Relaxed structures: Sn on InGaAs2(001)

The contact is strained to fit the semiconductor's face, in one or more orientations, and the learned potential PET-MAD chose the terminations. DFT then relaxed each cell, with the semiconductor's middle held.

A periodic cell with two interfaces (As54Ga24In25Sn63), relaxed in r2SCAN:
166
Lattice="8.3083 0 0 0 12.4624 0 4.3991 -2.448 43.414" pbc="T T T"
As 2.077 0 0
As 6.231 0 0
As 2.077 4.154 0
As 6.231 4.154 0
As 2.077 8.308 0
As 6.231 8.308 0
In 2.077 2.077 1.597
In 6.231 2.077 1.597
In 2.077 6.231 1.597
In 6.231 6.231 1.597
In 2.077 10.385 1.597
In 6.231 10.385 1.597
As 4.154 2.077 3.195
As 8.308 2.077 3.195
As 4.154 6.231 3.195
As 8.308 6.231 3.195
As 4.154 10.385 3.195
As 8.308 10.385 3.195
Ga 4.154 0 4.557
Ga 8.308 0 4.557
Ga 4.154 4.154 4.557
Ga 8.308 4.154 4.557
Ga 4.154 8.308 4.557
Ga 8.308 8.308 4.557
As 2.068 -0.005 5.919
As 6.241 -0.004 5.928
As 2.067 4.151 5.913
As 6.241 4.152 5.924
As 2.067 8.309 5.918
As 6.242 8.31 5.927
In 2.05 2.075 7.512
In 6.252 2.075 7.531
In 2.049 6.227 7.51
In 6.253 6.23 7.526
In 2.054 10.383 7.525
In 6.257 10.384 7.541
As 4.14 2.081 9.066
As 4.142 6.22 9.058
As 4.148 10.379 9.08
As 8.317 2.077 9.168
As 8.315 6.226 9.166
As 8.321 10.382 9.187
Ga 4.141 0.007 10.412
Ga 4.14 4.154 10.42
Ga 4.14 8.286 10.412
Ga 8.336 0.007 10.558
Ga 8.325 4.152 10.55
Ga 8.337 8.294 10.559
As 6.173 0.02 11.818
As 6.175 4.149 11.823
As 6.174 8.261 11.815
As 2.154 0.011 11.889
As 2.145 4.164 11.883
As 2.154 8.283 11.888
Sn 5.614 10.368 13.379
Sn 5.706 2.091 13.507
Sn 5.705 6.197 13.519
In 2.448 10.377 13.538
Sn 2.61 2.075 13.554
Sn 2.605 6.242 13.59
Sn 8.086 10.341 14.841
Sn 8.303 2.09 14.935
Sn 8.283 6.202 14.955
Sn 3.667 10.339 16.407
Sn 3.738 1.012 16.459
Sn 3.829 4.149 16.529
Sn 3.782 7.239 16.474
Sn 7.945 -0.052 16.762
Sn 7.898 8.324 16.816
Sn 8.293 4.132 16.943
Sn 5.998 10.363 18.411
Sn 10.174 -0.618 18.517
Sn 2.006 2.532 18.538
Sn 1.89 8.718 18.499
Sn 5.903 1.056 18.572
Sn 5.951 4.127 18.623
Sn 2.021 5.613 18.641
Sn 5.899 7.164 18.672
Sn 4.096 -0.519 20.693
Sn 8.149 1.127 20.653
Sn 4.112 8.827 20.683
Sn 8.154 10.424 20.682
Sn 8.171 7.299 20.759
Sn 3.937 2.615 20.913
Sn 8.096 4.208 20.903
Sn 3.938 5.729 21.035
Sn 10.405 10.356 22.697
Sn 6.263 -0.603 22.758
Sn 10.304 0.999 22.882
Sn 6.202 2.494 22.909
Sn 10.286 4.117 22.937
Sn 6.253 5.64 22.927
Sn 6.175 8.78 22.943
Sn 10.301 7.24 23.001
Sn 4.223 1.019 24.906
Sn 8.408 -0.544 24.951
Sn 8.382 2.623 25.017
Sn 8.426 8.851 25.036
Sn 4.143 10.438 24.993
Sn 4.225 4.199 25.087
Sn 8.358 5.709 25.139
Sn 4.288 7.335 25.084
Sn 6.465 1.125 26.947
Sn 10.666 2.391 27.001
Sn 10.642 5.705 27.136
Sn 6.528 7.219 27.104
Sn 10.674 8.832 27.054
Sn 6.467 10.329 27.06
Sn 9.155 -0.615 28.001
Sn 5.274 4.111 27.966
Sn 3.898 -0.704 28.052
Sn 8.244 4.086 28.217
Sn 4.418 1.768 29.714
Sn 8.57 1.66 29.838
Sn 4.405 6.396 29.84
Sn 4.36 9.468 29.924
Sn 8.567 9.497 29.86
Sn 8.509 6.453 29.96
As 6.463 1.672 31.515
As 10.673 1.75 31.514
As 10.639 5.909 31.541
As 6.478 9.975 31.536
As 6.438 5.938 31.593
As 10.607 9.953 31.591
In 6.472 -0.393 33.136
In 10.65 -0.355 33.105
In 6.484 3.782 33.102
In 10.626 3.813 33.139
In 10.633 7.916 33.228
In 6.473 7.971 33.229
As 4.397 -0.376 34.744
As 8.568 -0.373 34.725
As 4.41 3.793 34.731
As 8.545 3.795 34.739
As 4.399 7.947 34.816
As 8.553 7.937 34.81
Ga 4.402 1.712 36.104
Ga 8.555 1.707 36.101
Ga 4.405 5.852 36.133
Ga 8.549 5.853 36.14
Ga 4.397 10.029 36.144
Ga 8.561 10.03 36.13
As 6.479 1.706 37.479
As 10.632 1.707 37.477
As 6.476 5.854 37.502
As 10.632 5.854 37.494
As 6.482 10.022 37.495
As 10.63 10.022 37.502
In 6.476 -0.371 39.091
In 10.63 -0.371 39.091
In 6.476 3.783 39.091
In 10.63 3.783 39.091
In 6.476 7.937 39.091
In 10.63 7.937 39.091
As 4.399 -0.371 40.688
As 8.553 -0.371 40.688
As 4.399 3.783 40.688
As 8.553 3.783 40.688
As 4.399 7.937 40.688
As 8.553 7.937 40.688
Ga 4.399 1.706 42.051
Ga 8.553 1.706 42.051
Ga 4.399 5.86 42.051
Ga 8.553 5.86 42.051
Ga 4.399 10.014 42.051
Ga 8.553 10.014 42.051

A periodic cell with two interfaces (As30Ga16In14Sn40), relaxed in r2SCAN:
100
Lattice="-8.3083 0 0 -4.1541 -8.3083 0 -2.7379 -2.0794 39.5486" pbc="T T T"
As -6.231 -4.154 0
As -2.077 -4.154 0
As -6.231 0 0
As -2.077 0 0
In -10.385 -6.231 1.597
In -6.231 -6.231 1.597
In -6.231 -2.077 1.597
In -2.077 -2.077 1.597
As -8.308 -6.231 3.195
As -4.154 -6.231 3.195
As -8.308 -2.077 3.195
As -4.154 -2.077 3.195
Ga -12.462 -8.308 4.557
Ga -8.308 -8.308 4.557
Ga -8.308 -4.154 4.557
Ga -4.154 -4.154 4.557
As -10.379 -8.313 5.928
As -6.237 -8.312 5.932
As -10.389 -4.169 5.919
As -6.236 -4.151 5.92
In -10.376 -6.238 7.529
In -6.255 -6.223 7.52
In -6.222 -2.083 7.528
In -2.101 -2.097 7.516
As -4.168 -6.295 9.113
As -8.313 -6.194 9.145
As -4.157 -2.136 9.141
As -8.324 -2.039 9.109
Ga -12.59 -8.324 10.544
Ga -8.418 -8.322 10.455
Ga -4.113 -4.256 10.484
Ga -8.271 -4.075 10.485
As -6.389 -8.329 11.814
As -6.182 -4.208 11.88
As -10.337 -4.132 11.884
Sn -10.489 -8.332 12.085
Sn -6.809 -6.278 13.437
Sn -2.659 -2.068 13.453
Sn -9.734 -6.099 13.646
Sn -5.581 -2.254 13.646
Sn -5.306 -6.657 15.929
Sn -9.438 -1.636 15.928
Sn -9.787 -8.328 16.181
Sn -9.675 -4.776 16.235
Sn -5.518 -3.527 16.259
Sn -7.248 -8.25 17.685
Sn -7.363 -5.126 18.032
Sn -3.187 -3.075 18.011
Sn -11.363 -6.533 18.063
Sn -7.203 -1.701 18.119
Sn -5.121 -8.389 19.907
Sn -5.103 -5.053 20.072
Sn -9.23 -6.842 20.159
Sn -9.26 -3.306 20.21
Sn -5.068 -1.722 20.212
Sn -11.052 -5.011 22.016
Sn -11.233 -8.27 22.122
Sn -6.913 -6.626 22.066
Sn -6.957 -3.298 22.166
Sn -2.742 -1.519 22.152
Sn -4.563 -3.401 24.139
Sn -9.128 -8.499 24.204
Sn -4.713 -6.663 24.18
Sn -8.854 -5.24 24.16
Sn -8.885 -1.898 24.351
Sn -6.687 -8.258 25.91
Sn -6.58 -4.712 26.07
Sn -10.704 -3.415 26.233
Sn -10.752 -6.544 26.372
Sn -6.582 -1.56 26.413
Sn -5.039 -6.545 27.949
Sn -8.277 -6.523 28.101
Sn -4.107 -1.623 28.054
In -12.299 -9.151 28.896
Sn -8.899 -3.77 29.195
Sn -4.738 -4.094 29.44
In -7.778 -8.29 30.567
As -10.59 -8.349 30.869
As -10.906 -4.228 30.978
As -6.886 -4.032 31.001
Ga -6.957 -6.24 32.164
Ga -2.733 -2.048 32.162
Ga -11.027 -6.359 32.271
Ga -6.819 -1.957 32.352
As -4.853 -6.253 33.567
As -8.974 -2.052 33.599
As -8.967 -6.228 33.656
As -4.745 -2.09 33.668
In -13.123 -8.311 35.226
In -8.969 -8.311 35.226
In -8.969 -4.156 35.226
In -4.815 -4.156 35.226
As -11.046 -8.311 36.823
As -6.892 -8.311 36.823
As -11.046 -4.156 36.823
As -6.892 -4.156 36.823
Ga -11.046 -6.233 38.186
Ga -6.892 -6.233 38.186
Ga -6.892 -2.079 38.186
Ga -2.738 -2.079 38.186
